Relaxed structures: Cmcm DyCl3(001) on Cmcm Al2TiO5(023)

3 cells of DyCl3(001) on 1 of Al2TiO5(023), with [100] along [100]; the film is strained by −4.0% and −5.0% in the plane and +3.8% along its normal. The learned potential PET-MAD placed the film on the substrate, for up to three pairs of terminations. DFT then relaxed up to 6 Å on each side of the interface, with the rest of the substrate held and the rest of the film rigid, and the same atoms of each slab alone.

The interface (28 Al, 45 Cl, 15 Dy, 70 O and 14 Ti atoms), relaxed in r2SCAN+rVV10:
172
Lattice="3.5901 0 0 1.7951 16.9911 0 0 0 56" pbc="T T F"
O 1.794 5.989 6.66
O 3.591 3.64 6.93
Ti 1.795 4.338 7.296
Al 1.795 7.407 7.664
O 3.59 7.882 7.731
Al 3.591 2.106 8.063
O 1.795 2.336 8.072
O 3.59 0.397 8.605
O 1.795 4.743 9.043
O 1.795 7.638 9.495
O 3.587 10.113 9.463
O 3.59 2.684 9.833
Ti 3.589 8.393 9.817
O 3.589 13.543 9.907
Al 1.794 2.981 10.012
Al 3.589 11.705 10.233
Ti 3.589 0.488 10.351
O 1.793 11.953 10.443
Al 1.794 13.904 10.394
Al 1.795 5.813 10.556
O 3.59 6.208 10.678
O 1.794 15.681 10.751
O 1.795 1.155 10.855
O 1.795 4.121 11.392
O 3.589 8.567 11.659
O 3.59 11.396 12.157
O 1.793 13.781 12.241
O 1.795 6.451 12.402
Al 3.589 6.854 12.518
O 3.589 0.527 12.629
Ti 1.796 11.995 12.59
Al 1.794 15.582 12.687
Al 1.794 0.854 12.953
O 3.589 15.831 13.029
Ti 1.795 4.419 13.178
Al 3.59 9.591 13.158
O 1.795 10.007 13.325
O 1.795 2.612 13.49
O 3.59 5.036 13.603
O 3.59 7.908 14.024
O 1.795 12.344 14.342
O 1.795 15.215 14.763
O 1.795 0.649 14.876
O 3.59 10.245 15.041
Al 1.795 10.661 15.208
Ti 3.59 15.833 15.189
O 1.795 4.395 15.312
Al 1.795 2.402 15.371
Al 3.59 4.699 15.641
O 3.59 2.706 15.7
Ti 3.59 8.259 15.824
Al 1.795 13.431 15.805
O 3.59 13.847 15.971
O 3.59 6.452 16.137
O 1.795 8.877 16.25
O 1.795 11.748 16.67
O 3.59 16.184 16.989
O 1.795 2.064 17.41
O 3.59 4.489 17.522
O 1.795 14.085 17.688
Ti 3.59 2.682 17.835
Al 3.59 14.501 17.855
Al 3.59 6.242 18.018
O 3.59 8.235 17.959
O 1.795 6.546 18.347
Al 1.795 8.539 18.288
Al 1.795 0.28 18.451
Ti 1.795 12.099 18.47
O 3.59 0.696 18.617
O 1.795 10.292 18.783
O 3.59 12.717 18.896
O 3.59 15.588 19.317
O 3.59 3.033 19.635
O 3.59 5.905 20.056
O 1.795 8.329 20.169
O 1.795 0.935 20.334
Al 3.59 1.366 20.491
Ti 1.795 6.478 20.465
O 1.795 12.125 20.619
Al 1.795 10.12 20.674
O 3.59 10.451 21.009
Al 3.59 12.397 20.96
Ti 3.59 15.975 21.079
Al 3.59 4.042 21.163
O 1.795 4.491 21.2
O 3.59 14.167 21.422
O 1.795 16.551 21.515
O 3.59 2.353 21.984
O 1.796 6.738 22.32
O 1.795 9.914 22.725
O 3.59 4.743 22.923
O 3.59 12.296 22.933
Al 1.795 5.034 23.099
O 3.59 15.999 23.205
Al 1.795 8.15 23.347
Ti 3.591 10.525 23.29
Al 3.59 14.081 23.273
O 3.591 8.317 23.534
Al 1.795 16.249 23.464
O 1.795 14.405 23.752
Ti 3.591 2.496 23.857
O 1.796 3.196 23.985
O 3.59 0.794 24.296
O 1.796 5.595 24.898
O 3.591 10.404 25.044
O 1.796 8.313 25.22
Al 3.591 8.65 25.384
O 3.591 3.447 25.647
Al 1.796 3.921 25.762
Ti 1.796 6.522 26.457
O 3.591 7.23 26.567
O 1.797 4.951 27.329
Cl 1.799 9.029 28.307
Cl 3.597 14.515 28.252
Cl 3.595 2.688 28.419
Dy 1.8 4.165 29.677
Cl 3.595 6.155 29.718
Cl 1.802 0.345 29.928
Cl 1.8 11.852 29.867
Dy 1.802 15.431 30.012
Dy 3.595 9.928 30.11
Cl 3.595 3.162 31.502
Cl 1.8 8.645 31.59
Cl 3.597 14.261 31.615
Cl 3.596 11.153 32.703
Cl 1.801 16.791 32.721
Cl 1.801 5.535 32.78
Cl 1.801 2.385 34.344
Dy 3.596 4.284 34.346
Cl 3.596 8.049 34.344
Dy 1.801 9.948 34.346
Cl 1.801 13.713 34.344
Dy 3.596 15.612 34.346
Cl 1.801 5.514 35.949
Cl 3.596 11.178 35.949
Cl 1.801 16.841 35.949
Cl 3.598 3.074 37.135
Cl 1.803 8.738 37.135
Cl 3.598 14.402 37.135
Cl 1.802 0.538 38.739
Dy 1.803 4.302 38.737
Cl 3.597 6.202 38.739
Dy 3.598 9.966 38.737
Cl 1.802 11.865 38.739
Dy 1.803 15.63 38.737
Cl 3.598 3.071 40.337
Cl 1.803 8.735 40.337
Cl 3.598 14.398 40.337
Cl 1.801 5.515 41.527
Cl 3.597 11.178 41.527
Cl 1.801 16.842 41.527
Cl 1.801 2.385 43.126
Dy 3.596 4.284 43.128
Cl 3.596 8.049 43.126
Dy 1.801 9.948 43.128
Cl 1.801 13.713 43.126
Dy 3.596 15.612 43.128
Cl 1.803 5.492 44.75
Cl 3.598 11.156 44.75
Cl 1.803 16.82 44.75
Cl 3.588 3.015 45.922
Cl 1.793 8.679 45.922
Cl 3.588 14.342 45.922
Dy 1.792 4.222 47.515
Dy 3.587 9.886 47.515
Dy 1.792 15.549 47.515
Cl 1.793 0.506 47.665
Cl 3.588 6.17 47.665
Cl 1.793 11.834 47.665
Cl 3.588 3.291 49.241
Cl 1.793 8.954 49.241
Cl 3.588 14.618 49.241

The slab of Cmcm Al2TiO5(023) alone (28 Al, 70 O and 14 Ti atoms), relaxed in r2SCAN+rVV10:
112
Lattice="3.5901 0 0 1.7951 16.9911 0 0 0 33.6" pbc="T T F"
O 1.794 5.989 6.505
O 3.591 3.64 6.775
Ti 1.795 4.338 7.141
Al 1.795 7.407 7.51
O 3.59 7.882 7.576
Al 3.591 2.106 7.908
O 1.795 2.336 7.917
O 3.59 0.397 8.45
O 1.795 4.743 8.889
O 1.795 7.638 9.34
O 3.587 10.113 9.309
O 3.59 2.684 9.678
Ti 3.589 8.393 9.662
O 3.589 13.543 9.752
Al 1.794 2.981 9.857
Al 3.589 11.705 10.078
Ti 3.589 0.488 10.197
Al 1.794 13.904 10.239
O 1.793 11.953 10.288
Al 1.795 5.813 10.401
O 3.59 6.208 10.523
O 1.794 15.681 10.596
O 1.795 1.155 10.701
O 1.795 4.121 11.237
O 3.589 8.567 11.504
O 3.59 11.396 12.002
O 1.793 13.781 12.086
O 1.795 6.451 12.247
Al 3.589 6.854 12.364
Ti 1.796 11.995 12.435
O 3.589 0.527 12.474
Al 1.794 15.582 12.532
Al 1.794 0.854 12.798
O 3.589 15.831 12.874
Ti 1.795 4.419 13.023
Al 3.59 9.591 13.003
O 1.795 10.007 13.17
O 1.795 2.612 13.335
O 3.59 5.036 13.448
O 3.59 7.908 13.869
O 1.795 12.344 14.188
O 1.795 15.215 14.608
O 1.795 0.649 14.721
O 3.59 10.245 14.886
Ti 3.59 15.833 15.034
Al 1.795 10.661 15.053
Al 1.795 2.402 15.216
O 1.795 4.395 15.158
O 3.59 2.706 15.545
Al 3.59 4.699 15.486
Al 1.795 13.431 15.65
Ti 3.59 8.259 15.669
O 3.59 13.847 15.816
O 3.59 6.452 15.982
O 1.795 8.877 16.095
O 1.795 11.748 16.515
O 3.59 16.184 16.834
O 1.795 2.064 17.255
O 3.59 4.489 17.367
O 1.795 14.085 17.533
Ti 3.59 2.682 17.68
Al 3.59 14.501 17.7
O 3.59 8.235 17.804
Al 3.59 6.242 17.863
Al 1.795 8.539 18.133
O 1.795 6.546 18.192
Al 1.795 0.28 18.296
Ti 1.795 12.099 18.315
O 3.59 0.696 18.463
O 1.795 10.292 18.628
O 3.59 12.717 18.741
O 3.59 15.588 19.162
O 3.59 3.033 19.48
O 3.59 5.905 19.901
O 1.795 8.329 20.014
O 1.795 0.935 20.179
Al 3.59 1.369 20.34
Ti 1.795 6.478 20.308
Al 1.795 10.114 20.519
O 1.795 12.124 20.462
Al 3.59 12.395 20.799
O 3.59 10.449 20.854
Ti 3.59 15.976 20.921
Al 3.59 4.039 21.013
O 1.795 4.491 21.047
O 3.59 14.166 21.261
O 1.795 16.55 21.358
O 3.59 2.35 21.838
O 1.796 6.749 22.157
O 1.795 9.903 22.57
O 3.59 4.737 22.769
O 3.59 12.294 22.772
Al 1.795 5.047 22.94
O 3.59 15.996 23.047
Ti 3.59 10.521 23.128
Al 3.59 14.079 23.108
Al 1.796 8.141 23.214
Al 1.795 16.25 23.299
O 3.591 8.306 23.405
O 1.795 14.404 23.598
Ti 3.59 2.5 23.72
O 1.795 3.201 23.849
O 3.59 0.792 24.137
O 1.795 5.63 24.704
O 3.591 10.424 24.883
O 1.795 8.357 25.088
Al 3.591 8.671 25.246
O 3.59 3.419 25.553
Al 1.795 3.955 25.608
Ti 1.795 6.538 26.3
O 3.591 7.331 26.525
O 1.796 5.01 27.104

The strained slab of Cmcm DyCl3(001) alone (45 Cl and 15 Dy atoms), relaxed in r2SCAN+rVV10:
60
Lattice="3.5901 0 0 1.7951 16.9911 0 0 0 34.56" pbc="T T F"
Cl 3.604 3.326 6.819
Cl 1.809 8.99 6.819
Cl 3.604 14.653 6.819
Cl 1.809 0.545 8.388
Cl 3.604 6.209 8.388
Cl 1.809 11.872 8.387
Dy 1.809 4.256 8.537
Dy 3.604 9.92 8.537
Dy 1.809 15.583 8.537
Cl 3.604 3.05 10.132
Cl 1.809 8.713 10.132
Cl 3.604 14.377 10.132
Cl 1.806 5.525 11.274
Cl 3.601 11.189 11.275
Cl 1.806 16.852 11.275
Cl 1.806 2.412 12.892
Dy 3.6 4.311 12.893
Cl 3.601 8.076 12.892
Dy 1.805 9.975 12.893
Cl 1.806 13.74 12.892
Dy 3.6 15.639 12.893
Cl 1.806 5.541 14.495
Cl 3.601 11.204 14.495
Cl 1.806 16.868 14.495
Cl 3.603 3.101 15.682
Cl 1.808 8.765 15.682
Cl 3.603 14.429 15.682
Cl 1.807 0.565 17.286
Dy 1.807 4.329 17.284
Cl 3.602 6.229 17.286
Dy 3.602 9.993 17.284
Cl 1.807 11.892 17.286
Dy 1.807 15.657 17.284
Cl 3.603 3.098 18.884
Cl 1.808 8.762 18.884
Cl 3.603 14.425 18.884
Cl 1.806 5.542 20.074
Cl 3.601 11.205 20.074
Cl 1.806 16.869 20.074
Cl 1.806 2.412 21.673
Dy 3.6 4.311 21.675
Cl 3.601 8.076 21.673
Dy 1.805 9.975 21.675
Cl 1.806 13.74 21.673
Dy 3.6 15.639 21.675
Cl 1.808 5.519 23.297
Cl 3.603 11.183 23.297
Cl 1.808 16.847 23.297
Cl 3.593 3.042 24.469
Cl 1.798 8.706 24.469
Cl 3.593 14.369 24.469
Dy 1.797 4.249 26.062
Dy 3.592 9.912 26.062
Dy 1.797 15.576 26.062
Cl 1.798 0.533 26.213
Cl 3.593 6.197 26.213
Cl 1.798 11.86 26.213
Cl 3.593 3.318 27.788
Cl 1.798 8.981 27.788
Cl 3.593 14.645 27.788
